Relaxed crystal structures

Ca2Pd2Be (Immm), relaxed in r2SCAN:
{"group": "Immm", "cell": {"a": 3.862, "b": 5.778, "c": 8.958}, "sites": [["Ca", "4i", 0, 0, 0.3041], ["Pd", "4g", 0, 0.2372, 0], ["Be", "2b", 0, 0.5, 0.5]]}

Y2MgPd2 (P4/mbm), relaxed in PBE:
{"group": "P4/mbm", "cell": {"a": 7.65, "c": 3.853}, "sites": [["Y", "4h", 0.1687, 0.6687, 0.5], ["Pd", "4g", 0.3678, 0.8678, 0], ["Mg", "2a", 0, 0, 0]]}

Nb2MoPd2 (I4/mmm), relaxed in r2SCAN:
{"group": "I4/mmm", "cell": {"a": 3.262, "c": 15.248}, "sites": [["Mo", "2a", 0, 0, 0], ["Nb", "4e", 0, 0, 0.3978], ["Pd", "4e", 0, 0, 0.1978]]}

TaNb2Pd2 (I4/mmm), relaxed in r2SCAN:
{"group": "I4/mmm", "cell": {"a": 3.292, "c": 15.472}, "sites": [["Ta", "2a", 0, 0, 0], ["Nb", "4e", 0, 0, 0.3935], ["Pd", "4e", 0, 0, 0.1982]]}

Ta2RePd2 (I4/mmm), relaxed in r2SCAN:
{"group": "I4/mmm", "cell": {"a": 3.251, "c": 15.045}, "sites": [["Re", "2a", 0, 0, 0], ["Ta", "4e", 0, 0, 0.3955], ["Pd", "4e", 0, 0, 0.198]]}

NiPd2Be2 (I4/mmm), relaxed in PBE:
{"group": "I4/mmm", "cell": {"a": 2.727, "c": 15.042}, "sites": [["Ni", "2a", 0, 0, 0], ["Be", "4e", 0, 0, 0.415], ["Pd", "4e", 0, 0, 0.1782]]}

Ta2RuPd2 (Immm), relaxed in PBE:
{"group": "Immm", "cell": {"a": 3.04, "b": 3.575, "c": 14.727}, "sites": [["Ru", "2a", 0, 0, 0], ["Ta", "4i", 0, 0, 0.3968], ["Pd", "4i", 0, 0, 0.1981]]}

Pd2PbBi2 (I4/mmm), relaxed in r2SCAN:
{"group": "I4/mmm", "cell": {"a": 3.42, "c": 20.064}, "sites": [["Pb", "2a", 0, 0, 0], ["Pd", "4e", 0, 0, 0.4068], ["Bi", "4e", 0, 0, 0.1738]]}

Nb2Pd2Zn (I4/mmm), relaxed in PBE:
{"group": "I4/mmm", "cell": {"a": 2.835, "c": 19.894}, "sites": [["Zn", "2a", 0, 0, 0], ["Pd", "4e", 0, 0, 0.4107], ["Nb", "4e", 0, 0, 0.1927]]}

Nb2Pd2Ga (I4/mmm), relaxed in r2SCAN:
{"group": "I4/mmm", "cell": {"a": 2.826, "c": 19.797}, "sites": [["Ga", "2a", 0, 0, 0], ["Pd", "4e", 0, 0, 0.4142], ["Nb", "4e", 0, 0, 0.1922]]}

LiNb2Pd2 (I4/mmm), relaxed in r2SCAN:
{"group": "I4/mmm", "cell": {"a": 2.857, "c": 18.809}, "sites": [["Li", "2a", 0, 0, 0], ["Pd", "4e", 0, 0, 0.4133], ["Nb", "4e", 0, 0, 0.1903]]}

V2Pd2Ga (I4/mmm), relaxed in PBE:
{"group": "I4/mmm", "cell": {"a": 2.721, "c": 19.428}, "sites": [["Ga", "2a", 0, 0, 0], ["Pd", "4e", 0, 0, 0.4012], ["V", "4e", 0, 0, 0.2]]}

Ta2NbPd2 (I4/mmm), relaxed in r2SCAN:
{"group": "I4/mmm", "cell": {"a": 3.294, "c": 15.404}, "sites": [["Nb", "2a", 0, 0, 0], ["Ta", "4e", 0, 0, 0.393], ["Pd", "4e", 0, 0, 0.1985]]}
